Relaxed structures: P63/mmc NbSe2(0001) on C2/m ZnV2O6(201)

3 cells of NbSe2(0001) on 1 of ZnV2O6(201), with [11-20] along [010]; the film is strained by +3.5% and +0.8% in the plane and −1.4% along its normal. The learned potential PET-MAD placed the film on the substrate, for up to three pairs of terminations. DFT then relaxed up to 6 Å on each side of the interface, with the rest of the substrate held and the rest of the film rigid, and the same atoms of each slab alone.

The interface (6 Nb, 42 O, 12 Se, 14 V and 7 Zn atoms), relaxed in r2SCAN+rVV10:
81
Lattice="3.4955 0 0 -1.7477 9.3169 0 0 0 46.08" pbc="T T F"
O 1.748 5.469 6.616
O 1.751 0.745 7.898
V 1.747 5.841 8.136
O 1.75 8.038 8.166
O 0 6.45 8.437
V 0.003 8.515 8.566
Zn 1.753 2.443 8.767
O 1.747 4.314 8.986
O 0.003 2.043 9.782
O 0.005 8.761 10.213
O 1.748 6.482 10.806
O -0.001 4.441 11.27
V 0.002 2.352 11.443
V 1.746 4.988 11.517
Zn 1.756 8.309 11.458
O 1.748 2.84 11.633
O 0.001 0.83 12.157
O 0 7.824 12.708
O 1.748 5.269 13.165
O 0 2.95 13.725
O 1.748 0.911 14.254
Zn 0 4.784 14.418
V 0 8.131 14.352
V 0 1.438 14.484
O 1.748 8.657 14.581
O 0 6.618 15.111
O 1.748 4.299 15.671
O 0 1.744 16.127
O 0 8.742 16.688
O 1.748 6.703 17.217
V 1.748 4.605 17.314
Zn 1.748 1.259 17.38
V 0 7.229 17.446
O 0 5.132 17.544
O 1.748 3.093 18.073
O 0 0.774 18.633
O 0 7.536 19.09
O 1.748 5.217 19.65
O 0 3.178 20.179
V 0 1.08 20.277
Zn 1.748 7.051 20.343
V 1.748 3.704 20.409
O 1.748 1.606 20.506
O 1.748 8.884 21.035
O 0 6.565 21.596
O 1.748 3.998 22.042
O 0 1.686 22.584
O 0 8.981 23.109
V 0 6.836 23.248
V 0 0.161 23.291
Zn 0 3.51 23.299
O 1.748 7.384 23.453
O 0 5.331 23.963
O 1.748 3.034 24.54
O 0 0.455 24.959
O 0 7.503 25.609
Zn 1.748 0.048 25.973
V 1.748 3.284 26.188
O 1.748 5.365 26.203
V 0 5.975 26.463
O 0 3.789 26.581
O 1.748 1.741 26.861
O 0 6.418 27.974
Se 0 2.367 30.05
Se 1.747 5.413 30.131
Se 0.001 8.614 30.063
Nb 1.752 1.38 31.721
Nb 1.75 7.497 31.684
Nb -0.001 4.349 31.773
Se 0.006 8.58 33.303
Se 0.003 2.33 33.402
Se 1.752 5.479 33.37
Se 0.024 0.347 36.375
Se 1.772 3.453 36.375
Se 0.024 6.558 36.375
Nb 1.773 1.391 37.99
Nb 0.025 4.497 37.99
Nb 1.773 7.603 37.99
Se 0.023 0.346 39.631
Se 1.771 3.452 39.631
Se 0.023 6.558 39.631

The slab of C2/m ZnV2O6(201) alone (42 O, 14 V and 7 Zn atoms), relaxed in r2SCAN+rVV10:
63
Lattice="3.4955 0 0 -1.7477 9.3169 0 0 0 34.56" pbc="T T F"
O 1.748 5.469 6.518
O 1.751 0.745 7.8
V 1.747 5.841 8.038
O 1.75 8.038 8.067
O 0 6.45 8.339
V 0.003 8.515 8.467
Zn 1.753 2.443 8.668
O 1.747 4.314 8.887
O 0.003 2.043 9.684
O 0.005 8.761 10.114
O 1.748 6.482 10.707
O -0.001 4.441 11.171
V 0.002 2.352 11.344
V 1.746 4.988 11.418
Zn 1.756 8.309 11.359
O 1.748 2.84 11.535
O 0.001 0.83 12.058
O 0 7.824 12.61
O 1.748 5.269 13.066
O 0 2.95 13.626
O 1.748 0.911 14.155
Zn 0 4.784 14.319
V 0 8.131 14.253
V 0 1.438 14.385
O 1.748 8.657 14.483
O 0 6.618 15.012
O 1.748 4.299 15.572
O 0 1.744 16.029
O 0 8.742 16.589
O 1.748 6.703 17.118
V 1.748 4.605 17.216
Zn 1.748 1.259 17.281
V 0 7.229 17.347
O 0 5.132 17.445
O 1.748 3.093 17.974
O 0 0.774 18.535
O 0 7.536 18.991
O 1.748 5.217 19.551
O 0 3.178 20.08
V 0 1.08 20.178
Zn 1.748 7.051 20.244
V 1.748 3.704 20.31
O 1.748 1.606 20.408
O 1.748 8.884 20.937
O 0 6.565 21.497
O 1.748 4 21.941
O 0 1.683 22.496
O 0 8.976 23.032
V 0 6.835 23.148
V 0 0.163 23.213
Zn 0.003 3.513 23.214
O 1.748 7.386 23.383
O 0 5.341 23.864
O 1.747 3.067 24.441
O 0 0.464 24.874
O 0 7.511 25.669
Zn 1.748 0.061 25.904
V 1.747 3.311 26.093
O 1.748 5.375 26.203
O 0 3.8 26.487
V 0 5.979 26.518
O 1.748 1.764 26.759
O 0 6.355 28.04

The strained slab of P63/mmc NbSe2(0001) alone (6 Nb and 12 Se atoms), relaxed in r2SCAN+rVV10:
18
Lattice="3.4955 0 0 -1.7477 9.3169 0 0 0 23.04" pbc="T T F"
Se 0 2.38 6.743
Se 1.748 5.486 6.745
Se 0 8.593 6.746
Nb 1.751 1.329 8.396
Nb 0.003 4.426 8.396
Nb 1.751 7.533 8.397
Se 0.005 2.375 10.028
Se 1.753 5.48 10.025
Se 0.005 8.588 10.025
Se -0.005 0.344 12.981
Se 1.743 3.45 12.981
Se -0.005 6.555 12.981
Nb 1.744 1.388 14.597
Nb -0.004 4.494 14.597
Nb 1.744 7.599 14.597
Se -0.006 0.343 16.238
Se 1.742 3.449 16.238
Se -0.006 6.554 16.238
